Relaxed structures from a DFT study of Al(C2H5)2Cp adsorbed on Al-terminated θ-CuAl2(001)

They can include metastable forms and reference structures, such as a clean host or a free molecule. Learned potentials proposed many of the starting structures, and made any amorphous part.

A slab (Al81C9Cu30H15), relaxed in rev-vdW-DF2 with the first 60 atoms held:
135
Lattice="13.5152 0 0 0 13.5152 0 0 0 25" pbc="T T F"
Al 2.275 0.068 6
Al 5.474 0.428 6
Al 13.447 2.275 6
Al 3.131 2.635 6
Al 7.681 2.771 6
Al 10.88 3.131 6
Al 5.338 4.978 6
Al 8.537 5.338 6
Al 13.087 5.474 6
Al 2.771 5.834 6
Al 10.744 7.681 6
Al 0.428 8.041 6
Al 4.978 8.177 6
Al 8.177 8.537 6
Al 2.635 10.384 6
Al 5.834 10.744 6
Al 10.384 10.88 6
Al 0.068 11.24 6
Al 8.041 13.087 6
Al 11.24 13.447 6
Cu 0 0 7.218
Cu 9.461 1.352 7.218
Cu 5.406 2.703 7.218
Cu 1.352 4.055 7.218
Cu 10.812 5.406 7.218
Cu 6.758 6.758 7.218
Cu 2.703 8.109 7.218
Cu 12.164 9.461 7.218
Cu 8.109 10.812 7.218
Cu 4.055 12.164 7.218
Al 3.987 0.924 8.435
Al 7.186 1.284 8.435
Al 11.736 1.419 8.435
Al 1.419 1.779 8.435
Al 9.393 3.627 8.435
Al 12.591 3.987 8.435
Al 3.627 4.122 8.435
Al 6.826 4.482 8.435
Al 1.284 6.33 8.435
Al 4.482 6.69 8.435
Al 9.033 6.826 8.435
Al 12.232 7.186 8.435
Al 6.69 9.033 8.435
Al 9.889 9.393 8.435
Al 0.924 9.529 8.435
Al 4.122 9.889 8.435
Al 12.096 11.736 8.435
Al 1.779 12.096 8.435
Al 6.33 12.232 8.435
Al 9.529 12.591 8.435
Cu 0 0 9.653
Cu 9.461 1.352 9.653
Cu 5.406 2.703 9.653
Cu 1.352 4.055 9.653
Cu 10.812 5.406 9.653
Cu 6.758 6.758 9.653
Cu 2.703 8.109 9.653
Cu 12.164 9.461 9.653
Cu 8.109 10.812 9.653
Cu 4.055 12.164 9.653
Al 2.823 5.82 10.748
Al 2.28 0.079 10.802
Al 5.497 0.418 10.815
Al 13.415 2.3 10.777
Al 3.124 2.6 10.797
Al 7.693 2.81 10.778
Al 10.892 3.148 10.838
Al 5.351 4.979 10.81
Al 10.752 7.661 10.826
Al 4.993 8.198 10.805
Al 8.227 8.525 10.79
Al 2.635 10.394 10.81
Al 5.832 10.731 10.816
Al 10.394 10.893 10.8
Al 0.098 11.238 10.788
Al 8.04 13.093 10.811
Al 11.245 13.435 10.822
Al 8.553 5.345 10.862
Al 0.408 7.957 10.853
Al 13.058 5.439 10.985
Cu 9.501 1.321 12.114
Cu 5.401 2.677 12.111
Cu 1.398 4.037 12.081
Cu 6.776 6.751 12.124
Cu 2.7 8.117 12.122
Cu 12.193 9.471 12.091
Cu 8.114 10.809 12.111
Cu 4.077 12.171 12.124
Cu 0 13.505 12.099
Cu 10.794 5.354 12.288
Al 11.837 1.585 13
Al 3.678 4.165 13.047
Al 9.892 9.335 13.029
Al 0.963 9.671 13.019
Al 3.894 0.946 13.07
Al 7.207 1.27 13.077
Al 1.396 1.775 13.098
Al 9.308 3.492 13.147
Al 6.874 4.432 13.056
Al 1.493 6.247 13.127
Al 4.49 6.669 13.079
Al 12.204 7.262 13.145
Al 6.648 9.049 13.061
Al 4.163 9.887 13.097
Al 12.072 11.738 13.083
Al 1.805 12.139 13.116
Al 6.372 12.295 13.078
Al 9.587 12.548 13.092
Al 8.974 6.896 13.225
Al 12.821 4.016 13.414
Al 10.299 5.264 14.926
H 9.895 2.452 15.046
H 7.843 6.931 15.073
C 12.758 7.066 15.124
C 0.707 6.784 15.304
C 13.133 4.707 15.367
C 0.895 5.423 15.474
H 1.475 7.544 15.471
C 8.766 6.554 15.565
H 12.436 8.012 15.588
C 9.832 3.374 15.662
H 1.86 4.948 15.668
C 12.065 5.795 15.682
H 9.788 8.466 15.889
H 7.666 3.449 16
H 13.081 3.79 15.973
H 8.332 5.736 16.172
H 10.758 3.287 16.266
C 9.325 7.656 16.477
C 8.597 3.264 16.564
H 11.988 5.898 16.792
H 8.509 2.261 17.011
H 8.53 8.112 17.09
H 10.093 7.27 17.163
H 8.629 3.987 17.394

A slab (Al81C9Cu30H15), relaxed in rev-vdW-DF2 with the first 60 atoms held:
135
Lattice="13.5152 0 0 0 13.5152 0 0 0 25" pbc="T T F"
Al 2.275 0.068 6
Al 5.474 0.428 6
Al 13.447 2.275 6
Al 3.131 2.635 6
Al 7.681 2.771 6
Al 10.88 3.131 6
Al 5.338 4.978 6
Al 8.537 5.338 6
Al 13.087 5.474 6
Al 2.771 5.834 6
Al 10.744 7.681 6
Al 0.428 8.041 6
Al 4.978 8.177 6
Al 8.177 8.537 6
Al 2.635 10.384 6
Al 5.834 10.744 6
Al 10.384 10.88 6
Al 0.068 11.24 6
Al 8.041 13.087 6
Al 11.24 13.447 6
Cu 0 0 7.218
Cu 9.461 1.352 7.218
Cu 5.406 2.703 7.218
Cu 1.352 4.055 7.218
Cu 10.812 5.406 7.218
Cu 6.758 6.758 7.218
Cu 2.703 8.109 7.218
Cu 12.164 9.461 7.218
Cu 8.109 10.812 7.218
Cu 4.055 12.164 7.218
Al 3.987 0.924 8.435
Al 7.186 1.284 8.435
Al 11.736 1.419 8.435
Al 1.419 1.779 8.435
Al 9.393 3.627 8.435
Al 12.591 3.987 8.435
Al 3.627 4.122 8.435
Al 6.826 4.482 8.435
Al 1.284 6.33 8.435
Al 4.482 6.69 8.435
Al 9.033 6.826 8.435
Al 12.232 7.186 8.435
Al 6.69 9.033 8.435
Al 9.889 9.393 8.435
Al 0.924 9.529 8.435
Al 4.122 9.889 8.435
Al 12.096 11.736 8.435
Al 1.779 12.096 8.435
Al 6.33 12.232 8.435
Al 9.529 12.591 8.435
Cu 0 0 9.653
Cu 9.461 1.352 9.653
Cu 5.406 2.703 9.653
Cu 1.352 4.055 9.653
Cu 10.812 5.406 9.653
Cu 6.758 6.758 9.653
Cu 2.703 8.109 9.653
Cu 12.164 9.461 9.653
Cu 8.109 10.812 9.653
Cu 4.055 12.164 9.653
Al 2.817 5.822 10.749
Al 2.277 0.078 10.802
Al 5.496 0.416 10.816
Al 13.426 2.294 10.784
Al 3.119 2.599 10.797
Al 7.683 2.811 10.771
Al 10.912 3.141 10.817
Al 5.341 4.984 10.799
Al 10.747 7.66 10.819
Al 4.992 8.202 10.803
Al 8.225 8.523 10.795
Al 2.632 10.396 10.808
Al 5.832 10.732 10.816
Al 10.394 10.892 10.805
Al 0.094 11.239 10.789
Al 8.039 13.091 10.81
Al 11.245 13.436 10.824
Al 8.552 5.36 10.866
Al 0.405 7.956 10.855
Al 13.057 5.437 10.989
Cu 9.497 1.32 12.113
Cu 5.392 2.673 12.11
Cu 1.394 4.038 12.086
Cu 6.78 6.76 12.127
Cu 2.697 8.118 12.121
Cu 12.188 9.47 12.091
Cu 8.118 10.806 12.113
Cu 4.076 12.172 12.124
Cu 13.509 13.508 12.102
Cu 10.797 5.351 12.286
Al 11.818 1.587 13.016
Al 9.235 3.535 13.022
Al 3.675 4.168 13.044
Al 9.883 9.303 13.022
Al 0.961 9.675 13.018
Al 3.883 0.945 13.068
Al 7.205 1.269 13.079
Al 1.387 1.775 13.107
Al 6.8 4.457 13.079
Al 1.501 6.247 13.135
Al 4.492 6.673 13.076
Al 12.189 7.255 13.139
Al 6.643 9.056 13.062
Al 4.157 9.89 13.098
Al 12.071 11.736 13.085
Al 1.802 12.142 13.115
Al 6.374 12.292 13.079
Al 9.586 12.551 13.093
Al 8.971 6.857 13.284
Al 12.814 4.01 13.418
Al 10.291 5.21 14.994
H 7.793 6.937 15.104
C 12.793 7.064 15.095
C 0.741 6.748 15.276
C 13.116 4.703 15.379
H 10.287 2.59 15.55
C 0.889 5.385 15.483
H 1.52 7.491 15.466
C 8.731 6.555 15.562
H 12.498 8.02 15.557
H 1.842 4.889 15.686
C 12.072 5.819 15.671
H 8.698 3.292 15.857
H 9.737 8.47 15.909
C 9.781 3.486 15.951
H 13.031 3.784 15.98
H 8.323 5.71 16.153
C 9.3 7.64 16.489
H 12.002 5.945 16.777
H 10.092 7.247 17.143
H 8.516 8.066 17.135
C 10.144 3.639 17.444
H 11.228 3.758 17.593
H 9.655 4.515 17.902
H 9.83 2.756 18.025

A slab (Al81C9Cu30H15), relaxed in rev-vdW-DF2 with the first 60 atoms held:
135
Lattice="13.5152 0 0 0 13.5152 0 0 0 25" pbc="T T F"
Al 2.275 0.068 6
Al 5.474 0.428 6
Al 13.447 2.275 6
Al 3.131 2.635 6
Al 7.681 2.771 6
Al 10.88 3.131 6
Al 5.338 4.978 6
Al 8.537 5.338 6
Al 13.087 5.474 6
Al 2.771 5.834 6
Al 10.744 7.681 6
Al 0.428 8.041 6
Al 4.978 8.177 6
Al 8.177 8.537 6
Al 2.635 10.384 6
Al 5.834 10.744 6
Al 10.384 10.88 6
Al 0.068 11.24 6
Al 8.041 13.087 6
Al 11.24 13.447 6
Cu 0 0 7.218
Cu 9.461 1.352 7.218
Cu 5.406 2.703 7.218
Cu 1.352 4.055 7.218
Cu 10.812 5.406 7.218
Cu 6.758 6.758 7.218
Cu 2.703 8.109 7.218
Cu 12.164 9.461 7.218
Cu 8.109 10.812 7.218
Cu 4.055 12.164 7.218
Al 3.987 0.924 8.435
Al 7.186 1.284 8.435
Al 11.736 1.419 8.435
Al 1.419 1.779 8.435
Al 9.393 3.627 8.435
Al 12.591 3.987 8.435
Al 3.627 4.122 8.435
Al 6.826 4.482 8.435
Al 1.284 6.33 8.435
Al 4.482 6.69 8.435
Al 9.033 6.826 8.435
Al 12.232 7.186 8.435
Al 6.69 9.033 8.435
Al 9.889 9.393 8.435
Al 0.924 9.529 8.435
Al 4.122 9.889 8.435
Al 12.096 11.736 8.435
Al 1.779 12.096 8.435
Al 6.33 12.232 8.435
Al 9.529 12.591 8.435
Cu 0 0 9.653
Cu 9.461 1.352 9.653
Cu 5.406 2.703 9.653
Cu 1.352 4.055 9.653
Cu 10.812 5.406 9.653
Cu 6.758 6.758 9.653
Cu 2.703 8.109 9.653
Cu 12.164 9.461 9.653
Cu 8.109 10.812 9.653
Cu 4.055 12.164 9.653
Al 5.464 0.451 10.824
Al 13.394 2.287 10.752
Al 10.863 3.13 10.812
Al 5.32 4.963 10.818
Al 8.526 5.298 10.777
Al 13.094 5.509 10.797
Al 2.799 5.81 10.78
Al 10.722 7.693 10.814
Al 0.426 8.029 10.804
Al 4.972 8.186 10.828
Al 8.18 8.535 10.809
Al 2.609 10.383 10.791
Al 5.824 10.729 10.801
Al 10.388 10.897 10.813
Al 0.073 11.23 10.81
Al 7.99 13.104 10.79
Al 11.225 13.43 10.807
Al 2.3 0.151 10.855
Al 7.664 2.76 10.862
Al 3.164 2.667 10.987
Cu 9.435 1.36 12.13
Cu 1.299 4.068 12.077
Cu 10.818 5.434 12.109
Cu 6.718 6.794 12.113
Cu 2.711 8.107 12.108
Cu 12.147 9.454 12.123
Cu 8.104 10.82 12.11
Cu 4.031 12.151 12.091
Cu 0.002 13.508 12.121
Cu 5.419 2.761 12.293
Al 12.539 3.943 13.05
Al 4.39 6.488 13.005
Al 1.745 11.96 13.019
Al 6.339 12.309 13.018
Al 11.73 1.442 13.082
Al 1.26 1.84 13.102
Al 9.35 3.679 13.063
Al 6.914 4.617 13.112
Al 1.306 6.325 13.102
Al 9.019 6.853 13.066
Al 12.326 7.163 13.068
Al 6.636 9.079 13.094
Al 9.851 9.343 13.079
Al 0.908 9.49 13.113
Al 4.148 9.883 13.086
Al 12.055 11.738 13.094
Al 9.57 12.579 13.061
Al 4.071 0.828 13.18
Al 7.242 1.244 13.256
Al 3.376 4.059 13.431
Al 5.929 2.909 14.961
H 8.387 1.208 15.108
H 6.895 5.595 15.1
C 3.581 1.006 15.183
C 2.111 1.175 15.346
C 3.028 3.338 15.35
C 1.799 2.517 15.437
H 1.397 0.356 15.463
H 3.979 0.09 15.646
C 7.445 1.558 15.582
H 0.798 2.913 15.628
C 4.169 2.341 15.713
C 6.544 4.742 15.719
H 6.484 13.124 15.866
H 2.986 4.245 15.97
H 4.647 5.751 16.138
H 7.847 2.377 16.211
H 7.463 4.448 16.262
C 6.892 0.435 16.472
C 5.502 5.328 16.689
H 4.233 2.271 16.826
H 7.679 0.01 17.114
H 6.084 0.791 17.126
H 5.936 6.143 17.29
H 5.108 4.572 17.386

A slab (Al81C9Cu30H15), relaxed in rev-vdW-DF2 with the first 60 atoms held:
135
Lattice="13.5152 0 0 0 13.5152 0 0 0 25" pbc="T T F"
Al 2.275 0.068 6
Al 5.474 0.428 6
Al 13.447 2.275 6
Al 3.131 2.635 6
Al 7.681 2.771 6
Al 10.88 3.131 6
Al 5.338 4.978 6
Al 8.537 5.338 6
Al 13.087 5.474 6
Al 2.771 5.834 6
Al 10.744 7.681 6
Al 0.428 8.041 6
Al 4.978 8.177 6
Al 8.177 8.537 6
Al 2.635 10.384 6
Al 5.834 10.744 6
Al 10.384 10.88 6
Al 0.068 11.24 6
Al 8.041 13.087 6
Al 11.24 13.447 6
Cu 0 0 7.218
Cu 9.461 1.352 7.218
Cu 5.406 2.703 7.218
Cu 1.352 4.055 7.218
Cu 10.812 5.406 7.218
Cu 6.758 6.758 7.218
Cu 2.703 8.109 7.218
Cu 12.164 9.461 7.218
Cu 8.109 10.812 7.218
Cu 4.055 12.164 7.218
Al 3.987 0.924 8.435
Al 7.186 1.284 8.435
Al 11.736 1.419 8.435
Al 1.419 1.779 8.435
Al 9.393 3.627 8.435
Al 12.591 3.987 8.435
Al 3.627 4.122 8.435
Al 6.826 4.482 8.435
Al 1.284 6.33 8.435
Al 4.482 6.69 8.435
Al 9.033 6.826 8.435
Al 12.232 7.186 8.435
Al 6.69 9.033 8.435
Al 9.889 9.393 8.435
Al 0.924 9.529 8.435
Al 4.122 9.889 8.435
Al 12.096 11.736 8.435
Al 1.779 12.096 8.435
Al 6.33 12.232 8.435
Al 9.529 12.591 8.435
Cu 0 0 9.653
Cu 9.461 1.352 9.653
Cu 5.406 2.703 9.653
Cu 1.352 4.055 9.653
Cu 10.812 5.406 9.653
Cu 6.758 6.758 9.653
Cu 2.703 8.109 9.653
Cu 12.164 9.461 9.653
Cu 8.109 10.812 9.653
Cu 4.055 12.164 9.653
Al 2.284 0.076 10.806
Al 5.492 0.421 10.8
Al 3.145 2.608 10.795
Al 7.703 2.796 10.805
Al 5.358 4.977 10.836
Al 8.541 5.311 10.794
Al 13.093 5.476 10.795
Al 2.817 5.821 10.79
Al 10.705 7.68 10.79
Al 0.418 8.013 10.828
Al 4.979 8.175 10.825
Al 8.185 8.524 10.815
Al 2.619 10.382 10.816
Al 5.825 10.717 10.816
Al 10.393 10.921 10.813
Al 0.092 11.239 10.805
Al 8.018 13.098 10.796
Al 11.244 13.475 10.817
Al 13.404 2.282 10.854
Al 10.895 3.112 10.899
Cu 13.499 0.028 12.146
Cu 9.457 1.374 12.116
Cu 5.436 2.716 12.123
Cu 1.397 4.04 12.085
Cu 10.816 5.372 12.109
Cu 6.76 6.746 12.124
Cu 2.679 8.086 12.143
Cu 12.155 9.456 12.124
Cu 8.102 10.801 12.126
Cu 4.061 12.148 12.118
Al 1.578 1.73 13.021
Al 12.228 7.168 13.036
Al 4.044 0.906 13.116
Al 7.184 1.259 13.084
Al 12.66 3.981 13.057
Al 3.656 4.15 13.079
Al 7.004 4.443 13.066
Al 1.224 6.295 13.075
Al 4.469 6.633 13.096
Al 9.035 6.79 13.106
Al 6.644 9.026 13.095
Al 9.848 9.291 13.065
Al 0.936 9.607 13.084
Al 4.16 9.858 13.088
Al 12.049 11.717 13.07
Al 1.783 12.083 13.094
Al 6.347 12.289 13.074
Al 9.509 12.569 13.075
Al 9.49 3.615 13.294
Al 11.545 0.947 13.404
C 12.629 3.207 14.933
C 11.611 2.053 15.094
H 0.144 2.912 15.189
C 10.35 2.838 15.387
Al 13.035 6.22 15.532
H 11.909 8.651 15.484
H 9.382 2.365 15.587
H 2.18 4.195 15.573
C 10.652 4.113 15.814
C 12.105 4.395 15.784
H 2.109 6.762 15.787
H 11.835 1.403 15.969
H 9.94 7.197 16.147
H 9.906 4.803 16.218
C 12.034 7.839 16.222
C 1.384 6.106 16.307
C 2.004 4.721 16.528
H 12.428 4.294 16.858
C 10.682 7.543 16.887
H 2.975 4.773 17.048
H 12.741 8.251 16.97
H 1.349 4.07 17.13
H 1.237 6.602 17.289
H 10.252 8.435 17.372
H 10.763 6.762 17.661
